Relaxed structures from a DFT study of Rh(cyclo[CCHCHCHCH])(CH2CHCHCH2) adsorbed on Rh(211)

They can include metastable forms and reference structures, such as a clean host or a free molecule. Learned potentials proposed many of the starting structures, and made any amorphous part.

A slab (C9H10Rh121), relaxed in rev-vdW-DF2 with the first 60 atoms held:
140
Lattice="13.4753 0 0 -2.6951 13.2031 0 0 0 25" pbc="T T F"
Rh 6.738 0 6
Rh -0.27 1.32 6
Rh 6.199 2.641 6
Rh -0.808 3.961 6
Rh 5.66 5.281 6
Rh -1.347 6.601 6
Rh 5.121 7.922 6
Rh -1.887 9.242 6
Rh 4.582 10.562 6
Rh -2.426 11.883 6
Rh 2.156 0.44 6.778
Rh 8.624 1.76 6.778
Rh 1.617 3.081 6.778
Rh 8.085 4.401 6.778
Rh 1.078 5.721 6.778
Rh 7.546 7.042 6.778
Rh 0.539 8.362 6.778
Rh 7.007 9.682 6.778
Rh 0 11.002 6.778
Rh 6.468 12.323 6.778
Rh 11.05 0.88 7.556
Rh 4.043 2.2 7.556
Rh 10.511 3.521 7.556
Rh 3.504 4.841 7.556
Rh 9.972 6.161 7.556
Rh 2.965 7.482 7.556
Rh 9.433 8.802 7.556
Rh 2.426 10.122 7.556
Rh 8.894 11.443 7.556
Rh 1.887 12.763 7.556
Rh 0 0 8.334
Rh 6.468 1.32 8.334
Rh -0.539 2.641 8.334
Rh 5.929 3.961 8.334
Rh -1.078 5.281 8.334
Rh 5.39 6.601 8.334
Rh -1.617 7.922 8.334
Rh 4.851 9.242 8.334
Rh -2.156 10.562 8.334
Rh 4.312 11.883 8.334
Rh 8.894 0.44 9.112
Rh 1.887 1.76 9.112
Rh 8.355 3.081 9.112
Rh 1.347 4.401 9.112
Rh 7.816 5.721 9.112
Rh 0.808 7.042 9.112
Rh 7.277 8.362 9.112
Rh 0.27 9.682 9.112
Rh 6.738 11.002 9.112
Rh -0.269 12.323 9.112
Rh 4.312 0.88 9.89
Rh 10.78 2.2 9.89
Rh 3.773 3.521 9.89
Rh 10.241 4.841 9.89
Rh 3.234 6.161 9.89
Rh 9.702 7.482 9.89
Rh 2.695 8.802 9.89
Rh 9.163 10.122 9.89
Rh 2.156 11.443 9.89
Rh 8.624 12.763 9.89
Rh 5.099 7.924 10.645
Rh 4.56 10.56 10.648
Rh 13.186 1.319 10.658
Rh 6.176 2.636 10.655
Rh 12.645 3.959 10.666
Rh 5.638 5.279 10.656
Rh 12.114 6.598 10.665
Rh 11.567 9.235 10.663
Rh 11.029 11.88 10.654
Rh 4.02 13.198 10.653
Rh 2.126 0.434 11.398
Rh 8.59 1.76 11.397
Rh 1.589 3.077 11.399
Rh 8.061 4.396 11.399
Rh 1.061 5.712 11.399
Rh 7.52 7.036 11.396
Rh 0.516 8.353 11.392
Rh 6.979 9.671 11.394
Rh -0.033 10.997 11.398
Rh 6.438 12.317 11.39
Rh 11.047 0.892 12.177
Rh 4.04 2.21 12.189
Rh 10.515 3.545 12.208
Rh 3.502 4.83 12.193
Rh 9.971 6.16 12.205
Rh 2.966 7.469 12.192
Rh 9.442 8.783 12.204
Rh 2.418 10.123 12.181
Rh 8.896 11.436 12.176
Rh 1.886 12.762 12.184
Rh 13.472 0 13.038
Rh 6.448 1.307 13.034
Rh 5.934 3.924 13.016
Rh 5.376 6.619 13.021
Rh 11.856 7.919 13.043
Rh 4.84 9.251 13.025
Rh -2.155 10.562 13.04
Rh 4.306 11.882 13.034
Rh -0.528 2.653 13.05
Rh -1.066 5.29 13.051
Rh 8.875 0.421 13.691
Rh 1.868 1.762 13.693
Rh 8.354 3.024 13.677
Rh 1.362 4.409 13.71
Rh 7.752 5.712 13.724
Rh 0.802 7.042 13.702
Rh 7.241 8.409 13.675
Rh 0.253 9.671 13.695
Rh 6.713 11.015 13.689
Rh -0.281 12.318 13.697
Rh 10.731 2.154 14.415
Rh 2.639 8.792 14.421
Rh 9.096 10.147 14.41
Rh 2.102 11.411 14.413
Rh 8.565 12.752 14.408
Rh 4.213 0.873 14.471
Rh 3.745 3.503 14.53
Rh 10.142 4.804 14.501
Rh 3.234 6.168 14.456
Rh 9.596 7.486 14.496
Rh 5.717 5.346 15.302
C 7.706 5.741 15.807
C 8.749 4.748 16.193
C 8.287 7.056 16.195
C 4.501 1.498 16.45
H 8.523 3.705 16.424
H 7.67 7.926 16.427
C 4.262 2.935 16.549
C 9.93 5.438 16.626
C 9.643 6.87 16.628
H 5.527 1.174 16.679
H 3.732 0.864 16.918
H 3.277 3.242 16.937
C 5.369 3.827 16.876
H 6.346 3.341 16.981
H 10.759 4.996 17.178
H 10.241 7.596 17.179
C 5.209 5.141 17.377
H 4.201 5.526 17.553
H 5.994 5.58 17.996

A slab (C9H10Rh121), relaxed in rev-vdW-DF2 with the first 60 atoms held:
140
Lattice="13.4753 0 0 -2.6951 13.2031 0 0 0 25" pbc="T T F"
Rh 6.738 0 6
Rh -0.27 1.32 6
Rh 6.199 2.641 6
Rh -0.808 3.961 6
Rh 5.66 5.281 6
Rh -1.347 6.601 6
Rh 5.121 7.922 6
Rh -1.887 9.242 6
Rh 4.582 10.562 6
Rh -2.426 11.883 6
Rh 2.156 0.44 6.778
Rh 8.624 1.76 6.778
Rh 1.617 3.081 6.778
Rh 8.085 4.401 6.778
Rh 1.078 5.721 6.778
Rh 7.546 7.042 6.778
Rh 0.539 8.362 6.778
Rh 7.007 9.682 6.778
Rh 0 11.002 6.778
Rh 6.468 12.323 6.778
Rh 11.05 0.88 7.556
Rh 4.043 2.2 7.556
Rh 10.511 3.521 7.556
Rh 3.504 4.841 7.556
Rh 9.972 6.161 7.556
Rh 2.965 7.482 7.556
Rh 9.433 8.802 7.556
Rh 2.426 10.122 7.556
Rh 8.894 11.443 7.556
Rh 1.887 12.763 7.556
Rh 0 0 8.334
Rh 6.468 1.32 8.334
Rh -0.539 2.641 8.334
Rh 5.929 3.961 8.334
Rh -1.078 5.281 8.334
Rh 5.39 6.601 8.334
Rh -1.617 7.922 8.334
Rh 4.851 9.242 8.334
Rh -2.156 10.562 8.334
Rh 4.312 11.883 8.334
Rh 8.894 0.44 9.112
Rh 1.887 1.76 9.112
Rh 8.355 3.081 9.112
Rh 1.347 4.401 9.112
Rh 7.816 5.721 9.112
Rh 0.808 7.042 9.112
Rh 7.277 8.362 9.112
Rh 0.27 9.682 9.112
Rh 6.738 11.002 9.112
Rh -0.269 12.323 9.112
Rh 4.312 0.88 9.89
Rh 10.78 2.2 9.89
Rh 3.773 3.521 9.89
Rh 10.241 4.841 9.89
Rh 3.234 6.161 9.89
Rh 9.702 7.482 9.89
Rh 2.695 8.802 9.89
Rh 9.163 10.122 9.89
Rh 2.156 11.443 9.89
Rh 8.624 12.763 9.89
Rh 5.638 5.293 10.632
Rh 6.717 0 10.66
Rh 13.186 1.318 10.654
Rh 6.17 2.64 10.658
Rh 12.656 3.958 10.66
Rh 12.118 6.596 10.661
Rh 5.101 7.922 10.65
Rh 11.565 9.233 10.662
Rh 4.558 10.559 10.651
Rh 11.028 11.879 10.655
Rh 2.128 0.431 11.4
Rh 8.59 1.762 11.406
Rh 1.597 3.068 11.399
Rh 8.054 4.398 11.393
Rh 1.059 5.709 11.399
Rh 7.522 7.022 11.411
Rh 0.51 8.356 11.396
Rh 6.979 9.669 11.392
Rh -0.035 10.996 11.398
Rh 6.439 12.317 11.393
Rh 11.053 0.886 12.179
Rh 4.038 2.168 12.216
Rh 10.499 3.53 12.195
Rh 3.505 4.831 12.18
Rh 9.982 6.158 12.194
Rh 2.958 7.49 12.18
Rh 9.434 8.774 12.2
Rh 2.41 10.145 12.202
Rh 8.893 11.429 12.177
Rh 1.887 12.766 12.192
Rh 0.005 0.008 13.042
Rh 6.475 1.315 13.043
Rh -0.526 2.652 13.04
Rh 5.917 3.98 12.994
Rh 12.39 5.285 13.037
Rh 5.369 6.617 13.009
Rh 11.847 7.911 13.045
Rh 4.838 9.255 13.032
Rh 11.309 10.555 13.04
Rh 4.318 11.889 13.026
Rh 8.896 0.413 13.699
Rh 1.884 1.77 13.712
Rh 8.339 3.041 13.695
Rh 1.355 4.395 13.705
Rh 7.768 5.716 13.726
Rh 0.796 7.035 13.697
Rh 7.239 8.388 13.673
Rh 0.239 9.672 13.694
Rh 6.722 10.999 13.692
Rh -0.303 12.313 13.685
Rh 10.754 2.14 14.405
Rh 3.781 3.543 14.446
Rh 3.176 6.161 14.416
Rh 2.627 8.787 14.412
Rh 9.101 10.113 14.417
Rh 2.12 11.397 14.449
Rh 8.576 12.733 14.41
Rh 4.265 0.889 14.546
Rh 10.209 4.796 14.478
Rh 9.569 7.453 14.521
Rh 6.283 2.898 15.335
C 7.674 4.372 15.727
C 7.398 5.804 15.816
H 6.392 6.207 15.955
C 9.069 4.215 16.22
C 8.614 6.529 16.268
C 1.59 12.743 16.289
H 2.398 11.97 16.425
C 9.623 5.507 16.528
H 9.435 3.272 16.633
H 0.598 12.399 16.593
H 6.804 0.588 16.678
C 4.646 0.881 16.66
C 6.014 1.328 16.847
H 8.533 7.426 16.895
H 3.87 1.5 17.126
H 10.509 5.678 17.14
C 6.328 2.565 17.455
H 7.321 2.721 17.878
H 5.53 3.165 17.903

A slab (C9H10Rh121), relaxed in rev-vdW-DF2 with the first 60 atoms held:
140
Lattice="13.4753 0 0 -2.6951 13.2031 0 0 0 25" pbc="T T F"
Rh 6.738 0 6
Rh -0.27 1.32 6
Rh 6.199 2.641 6
Rh -0.808 3.961 6
Rh 5.66 5.281 6
Rh -1.347 6.601 6
Rh 5.121 7.922 6
Rh -1.887 9.242 6
Rh 4.582 10.562 6
Rh -2.426 11.883 6
Rh 2.156 0.44 6.778
Rh 8.624 1.76 6.778
Rh 1.617 3.081 6.778
Rh 8.085 4.401 6.778
Rh 1.078 5.721 6.778
Rh 7.546 7.042 6.778
Rh 0.539 8.362 6.778
Rh 7.007 9.682 6.778
Rh 0 11.002 6.778
Rh 6.468 12.323 6.778
Rh 11.05 0.88 7.556
Rh 4.043 2.2 7.556
Rh 10.511 3.521 7.556
Rh 3.504 4.841 7.556
Rh 9.972 6.161 7.556
Rh 2.965 7.482 7.556
Rh 9.433 8.802 7.556
Rh 2.426 10.122 7.556
Rh 8.894 11.443 7.556
Rh 1.887 12.763 7.556
Rh 0 0 8.334
Rh 6.468 1.32 8.334
Rh -0.539 2.641 8.334
Rh 5.929 3.961 8.334
Rh -1.078 5.281 8.334
Rh 5.39 6.601 8.334
Rh -1.617 7.922 8.334
Rh 4.851 9.242 8.334
Rh -2.156 10.562 8.334
Rh 4.312 11.883 8.334
Rh 8.894 0.44 9.112
Rh 1.887 1.76 9.112
Rh 8.355 3.081 9.112
Rh 1.347 4.401 9.112
Rh 7.816 5.721 9.112
Rh 0.808 7.042 9.112
Rh 7.277 8.362 9.112
Rh 0.27 9.682 9.112
Rh 6.738 11.002 9.112
Rh -0.269 12.323 9.112
Rh 4.312 0.88 9.89
Rh 10.78 2.2 9.89
Rh 3.773 3.521 9.89
Rh 10.241 4.841 9.89
Rh 3.234 6.161 9.89
Rh 9.702 7.482 9.89
Rh 2.695 8.802 9.89
Rh 9.163 10.122 9.89
Rh 2.156 11.443 9.89
Rh 8.624 12.763 9.89
Rh 5.098 7.921 10.649
Rh 4.559 10.56 10.65
Rh 13.185 1.319 10.655
Rh 6.179 2.638 10.658
Rh 12.646 3.96 10.664
Rh 5.635 5.278 10.664
Rh 12.115 6.598 10.663
Rh 11.568 9.236 10.661
Rh 11.028 11.879 10.652
Rh 4.02 13.197 10.65
Rh 2.122 0.436 11.396
Rh 8.596 1.762 11.394
Rh 1.59 3.076 11.398
Rh 8.063 4.397 11.398
Rh 1.063 5.714 11.395
Rh 7.519 7.036 11.394
Rh 0.518 8.353 11.391
Rh 6.978 9.67 11.394
Rh -0.033 10.996 11.392
Rh 6.437 12.317 11.389
Rh 11.047 0.891 12.176
Rh 4.043 2.2 12.188
Rh 10.516 3.546 12.207
Rh 3.5 4.813 12.217
Rh 9.973 6.162 12.203
Rh 2.969 7.469 12.193
Rh 9.443 8.784 12.204
Rh 2.42 10.127 12.18
Rh 8.894 11.435 12.174
Rh 1.871 12.782 12.199
Rh 13.47 0 13.037
Rh 6.471 1.313 13.021
Rh -0.534 2.655 13.046
Rh 5.934 3.927 13.024
Rh -1.066 5.293 13.049
Rh 5.378 6.613 13.035
Rh -1.615 7.921 13.039
Rh 4.84 9.252 13.027
Rh -2.156 10.56 13.039
Rh 4.306 11.885 13.034
Rh 8.88 0.422 13.69
Rh 1.858 1.755 13.679
Rh 8.352 3.027 13.676
Rh 1.34 4.415 13.706
Rh 7.76 5.714 13.721
Rh 0.804 7.046 13.7
Rh 7.242 8.408 13.676
Rh 0.257 9.676 13.693
Rh 6.712 11.014 13.689
Rh -0.298 12.312 13.689
Rh 4.276 0.831 14.449
Rh 10.732 2.154 14.414
Rh 2.637 8.802 14.42
Rh 9.094 10.148 14.409
Rh 2.092 11.427 14.41
Rh 8.568 12.751 14.408
Rh 3.708 3.524 14.544
Rh 10.149 4.805 14.498
Rh 3.224 6.176 14.454
Rh 9.609 7.49 14.489
Rh 5.766 5.384 15.348
C 7.745 5.765 15.804
C 8.773 4.758 16.194
C 8.337 7.073 16.2
C 3.62 2.138 16.279
H 8.525 3.721 16.432
H 7.727 7.944 16.445
H 4.442 1.396 16.469
H 2.62 1.76 16.507
C 9.963 5.435 16.623
C 9.694 6.871 16.624
C 3.902 3.492 16.666
H 6.043 3.231 16.974
C 5.241 3.978 16.957
H 3.075 4.087 17.069
H 10.79 4.984 17.172
H 10.306 7.591 17.167
C 5.469 5.269 17.481
H 4.612 5.904 17.729
H 6.385 5.479 18.034

A slab (C9H10Rh121), relaxed in rev-vdW-DF2 with the first 60 atoms held:
140
Lattice="13.4753 0 0 -2.6951 13.2031 0 0 0 25" pbc="T T F"
Rh 6.738 0 6
Rh -0.27 1.32 6
Rh 6.199 2.641 6
Rh -0.808 3.961 6
Rh 5.66 5.281 6
Rh -1.347 6.601 6
Rh 5.121 7.922 6
Rh -1.887 9.242 6
Rh 4.582 10.562 6
Rh -2.426 11.883 6
Rh 2.156 0.44 6.778
Rh 8.624 1.76 6.778
Rh 1.617 3.081 6.778
Rh 8.085 4.401 6.778
Rh 1.078 5.721 6.778
Rh 7.546 7.042 6.778
Rh 0.539 8.362 6.778
Rh 7.007 9.682 6.778
Rh 0 11.002 6.778
Rh 6.468 12.323 6.778
Rh 11.05 0.88 7.556
Rh 4.043 2.2 7.556
Rh 10.511 3.521 7.556
Rh 3.504 4.841 7.556
Rh 9.972 6.161 7.556
Rh 2.965 7.482 7.556
Rh 9.433 8.802 7.556
Rh 2.426 10.122 7.556
Rh 8.894 11.443 7.556
Rh 1.887 12.763 7.556
Rh 0 0 8.334
Rh 6.468 1.32 8.334
Rh -0.539 2.641 8.334
Rh 5.929 3.961 8.334
Rh -1.078 5.281 8.334
Rh 5.39 6.601 8.334
Rh -1.617 7.922 8.334
Rh 4.851 9.242 8.334
Rh -2.156 10.562 8.334
Rh 4.312 11.883 8.334
Rh 8.894 0.44 9.112
Rh 1.887 1.76 9.112
Rh 8.355 3.081 9.112
Rh 1.347 4.401 9.112
Rh 7.816 5.721 9.112
Rh 0.808 7.042 9.112
Rh 7.277 8.362 9.112
Rh 0.27 9.682 9.112
Rh 6.738 11.002 9.112
Rh -0.269 12.323 9.112
Rh 4.312 0.88 9.89
Rh 10.78 2.2 9.89
Rh 3.773 3.521 9.89
Rh 10.241 4.841 9.89
Rh 3.234 6.161 9.89
Rh 9.702 7.482 9.89
Rh 2.695 8.802 9.89
Rh 9.163 10.122 9.89
Rh 2.156 11.443 9.89
Rh 8.624 12.763 9.89
Rh 5.099 7.919 10.648
Rh 4.561 10.555 10.649
Rh 4.022 13.194 10.642
Rh 13.185 1.319 10.666
Rh 6.178 2.636 10.656
Rh 12.655 3.957 10.663
Rh 5.638 5.278 10.658
Rh 12.103 6.595 10.662
Rh 11.567 9.239 10.653
Rh 11.029 11.882 10.655
Rh 2.127 0.442 11.405
Rh 8.607 1.758 11.394
Rh 1.601 3.075 11.393
Rh 8.072 4.397 11.39
Rh 1.053 5.711 11.393
Rh 7.52 7.029 11.394
Rh 0.503 8.354 11.392
Rh 6.977 9.674 11.388
Rh -0.035 11.001 11.397
Rh 6.439 12.321 11.393
Rh 11.055 0.903 12.206
Rh 4.036 2.208 12.216
Rh 10.516 3.519 12.206
Rh 3.503 4.824 12.206
Rh 9.979 6.14 12.208
Rh 2.958 7.475 12.178
Rh 9.434 8.795 12.177
Rh 2.417 10.126 12.174
Rh 8.893 11.454 12.177
Rh 1.876 12.779 12.197
Rh 0.011 0.009 13.048
Rh 6.489 1.274 12.985
Rh 5.922 3.982 12.998
Rh 12.388 5.282 13.045
Rh 5.381 6.607 13.028
Rh 11.856 7.923 13.04
Rh 4.845 9.24 13.031
Rh 11.315 10.564 13.035
Rh 4.308 11.866 13.026
Rh -0.532 2.65 13.054
Rh 8.888 0.381 13.671
Rh 1.888 1.757 13.7
Rh 8.28 3.069 13.73
Rh 1.327 4.413 13.687
Rh 7.782 5.768 13.678
Rh 0.786 7.046 13.692
Rh 7.253 8.373 13.688
Rh 0.251 9.682 13.691
Rh 6.722 10.981 13.689
Rh -0.271 12.324 13.699
Rh 3.166 6.186 14.41
Rh 9.636 7.504 14.413
Rh 2.631 8.794 14.409
Rh 9.105 10.11 14.409
Rh 2.099 11.412 14.415
Rh 8.577 12.715 14.412
Rh 4.349 0.859 14.476
Rh 10.676 2.156 14.5
Rh 10.124 4.835 14.505
Rh 3.705 3.557 14.593
Rh 6.249 2.675 15.255
C 8.229 3.053 15.82
C 9.274 2.057 16.19
C 8.818 4.366 16.208
H 9.04 1.014 16.41
H 8.207 5.24 16.443
C 2.748 3.242 16.492
H 4.318 0.948 16.605
H 2.507 2.187 16.648
C 10.457 2.742 16.627
H 1.899 3.92 16.606
C 10.175 4.176 16.634
C 5.265 1.505 16.805
C 4.049 3.73 16.784
H 4.16 4.792 17.024
C 5.2 2.894 17.118
H 11.282 2.295 17.182
H 10.776 4.898 17.187
H 6.018 0.873 17.279
H 5.928 3.317 17.817
